Relaxed surfaces of Cu2SiTe3 (Cc)

Miller indices refer to the conventional cell with roughly a = 7.2 Å, b = 12.6 Å, c = 7.2 Å, beta = 109.0°. A slab's termination, or an adsorbate's site, needn't be the most stable one. Unless it was free, the lattice is the bulk crystal's, which may come from another functional.

A (110) slab (16 Cu, 8 Si and 24 Te atoms), relaxed in r2SCAN with the first 18 atoms held:
48
Lattice="7.2603 0 0 -2.3439 14.3015 0 0 0 26.273" pbc="T T F"
Si 6.446 1.151 11.022
Si 5.274 8.302 11.022
Te 5.205 5.798 11.865
Te 4.033 12.949 11.865
Cu 0.356 4.921 12.051
Cu -0.816 12.072 12.051
Te 0.343 2.49 12.815
Te -0.829 9.641 12.815
Cu 2.735 1.64 13.137
Cu 1.563 8.791 13.137
Te 1.609 6.316 13.797
Te 0.437 13.467 13.797
Cu 4.007 5.52 14.158
Cu 2.835 12.671 14.158
Te 4.047 3.045 14.816
Te 2.875 10.195 14.816
Cu 6.468 2.251 15.089
Cu 5.296 9.402 15.089
Te 5.012 4.53 7.684
Te 3.912 11.578 7.681
Cu -1.591 13.201 8.458
Cu -0.06 3.89 8.634
Te 0.246 1.351 8.733
Te -0.95 8.291 8.747
Cu -1.132 10.787 8.704
Cu 2.476 0.487 9.557
Cu 1.302 7.689 9.637
Te 1.638 5.233 9.828
Si 4.061 4.468 9.907
Te 0.503 12.326 9.852
Si 2.937 11.566 9.954
Te 3.986 1.994 10.899
Te 2.827 9.147 10.932
Te 4.1 14.116 15.834
Te 5.294 6.963 15.862
Si 0.422 6.128 16.016
Si -0.733 13.288 16.029
Te -0.737 10.816 16.82
Te 0.36 3.704 16.911
Si 2.859 2.978 17.041
Si 1.771 9.981 17.069
Cu 3.723 6.157 17.643
Cu 4.55 12.276 17.635
Cu 2.428 13.447 17.689
Te 2.637 0.455 17.877
Te 1.581 7.516 17.895
Te 3.954 4.025 18.943
Te 2.71 11.233 19.023

A (010) slab (8 Cu, 4 Si and 12 Te atoms), relaxed in r2SCAN:
24
Lattice="7.2259 0 0 -2.355 6.8528 0 0 0 24.742" pbc="T T F"
Te 3.547 2.494 6.876
Te -1.232 6.004 6.963
Si 3.245 0.185 7.68
Cu 5.621 3.631 7.78
Cu 2.499 3.284 9.104
Te 2.462 5.862 9.185
Cu 4.858 6.76 9.169
Te 0.059 2.468 9.289
Te 3.618 2.511 11.294
Si 6.038 3.216 11.338
Te -1.097 5.861 11.265
Cu 1.337 6.802 11.313
Cu 2.515 3.375 13.429
Te 2.44 5.938 13.448
Si 4.861 6.643 13.404
Te 0.08 2.435 13.477
Te -1.119 5.894 15.453
Te 3.64 2.435 15.557
Cu 6.036 3.334 15.573
Cu 1.321 6.711 15.638
Cu 6.798 0.204 16.962
Si 2.068 3.611 17.062
Te -0.055 2.577 17.779
Te 2.369 5.921 17.866

A (110) slab (8 Cu, 4 Si and 12 Te atoms), relaxed in r2SCAN with the first 10 atoms held:
24
Lattice="7.2462 0 0 1.1742 7.1647 0 0 0 25.9517" pbc="T T F"
Te 5.989 4.217 10.857
Si 7.152 6.547 11.022
Te 2.366 6.075 11.865
Cu 2.448 1.148 12.051
Te 4.844 0.741 12.815
Cu 6.07 2.964 13.137
Te 1.273 2.609 13.797
Cu 2.447 4.847 14.158
Te 4.896 4.486 14.816
Cu 6.071 6.747 15.089
Te 3.721 5.754 7.636
Cu 1.225 0.627 8.346
Cu 3.581 0.733 8.586
Te 6.027 0.386 8.665
Cu 7.179 2.507 9.458
Te 2.41 2.527 9.857
Si 3.587 4.806 9.941
Te 1.226 6.342 15.827
Si 1.267 1.398 16.034
Te 3.66 0.941 16.888
Si 4.811 3.278 17.047
Cu 1.728 4.619 17.599
Te 7.271 2.741 17.843
Te 3.881 4.553 18.894

A (001) slab (8 Cu, 4 Si and 12 Te atoms), relaxed in r2SCAN with the first 12 atoms held:
24
Lattice="7.2259 0 0 -3.613 6.2975 0 0 0 25.4609" pbc="T T F"
Te 4.793 1.057 10.556
Te 1.135 3.178 10.571
Te -2.521 5.23 10.612
Si -0.111 5.227 11.342
Cu 0.002 1.071 11.478
Cu 3.531 3.112 11.45
Te -0.085 1.068 14.038
Te 3.571 3.12 13.998
Te 0.003 5.241 13.983
Si 2.324 1.07 14.769
Cu -1.259 3.185 14.876
Cu 2.437 5.226 14.904
Te 2.313 1.025 7.145
Te -1.334 3.069 7.13
Te 2.328 5.231 7.103
Si 4.714 0.985 7.923
Cu 1.105 3.142 7.978
Cu -2.492 5.205 8.014
Te 2.383 0.977 17.358
Te -1.247 3.256 17.446
Te 2.493 5.251 17.484
Cu 4.855 1.07 17.701
Cu 1.208 3.154 17.698
Si -2.403 5.261 18.623

A (13-3) slab (20 Cu, 10 Si and 30 Te atoms), relaxed in r2SCAN with the first 12 atoms held:
60
Lattice="12.5356 0 0 4.1719 11.8824 0 0 0 22.7548" pbc="T T F"
Cu 3.74 0.828 11.33
Te 10.037 2.299 11.317
Cu 3.672 6.708 11.339
Te 10.052 8.215 11.335
Cu 12.054 0.736 11.36
Si 7.952 0.891 11.417
Te 1.616 2.277 11.4
Te 5.845 2.271 11.386
Cu 12.131 6.717 11.366
Si 7.97 6.803 11.438
Te 5.784 8.228 11.394
Te 14.169 8.254 11.357
Te 10.193 2.469 6.513
Te 5.521 8.262 6.724
Te 6.08 2.249 6.897
Te 9.686 8.352 7.011
Te 13.889 8.482 7.257
Te 1.734 2.351 7.35
Cu 11.935 1.191 7.708
Cu 8.34 1.423 7.79
Cu 3.487 7.232 7.751
Si 7.514 7.692 8.041
Cu 11.751 7.38 8.11
Si 4.073 1.584 8.219
Cu 10.192 3.101 8.913
Cu 6.018 9.4 9.027
Cu 5.459 3.428 9.103
Cu 10.149 9.634 9.194
Te 8.044 11.194 9.248
Si 1.51 3.916 9.349
Te 11.861 5.136 9.31
Te 3.652 5.251 9.261
Te 7.654 5.435 9.282
Si 14.32 9.8 9.324
Te 3.96 11.126 9.25
Te 12.167 11.276 9.297
Te 4.073 5.144 13.418
Te 7.892 11.244 13.406
Cu 9.105 3.253 13.507
Si 1.853 3.891 13.525
Cu 9.851 9.619 13.508
Te 16.153 11.09 13.456
Te 11.994 11.257 13.48
Te 12.29 5.429 13.562
Te 8.001 5.499 13.571
Si 5.823 9.807 13.551
Cu 6.225 3.461 13.665
Cu 14.197 9.322 13.701
Si 7.751 1.678 14.694
Si 12.72 7.67 14.702
Cu 8.41 7.732 14.8
Cu 11.997 1.291 14.852
Cu 3.696 1.293 14.988
Cu 4.025 7.099 14.96
Te 1.567 2.508 15.573
Te 6.094 8.46 15.61
Te 10.601 8.517 15.721
Te 9.906 2.343 15.772
Te 5.749 2.323 15.975
Te 14.653 8.294 16.058
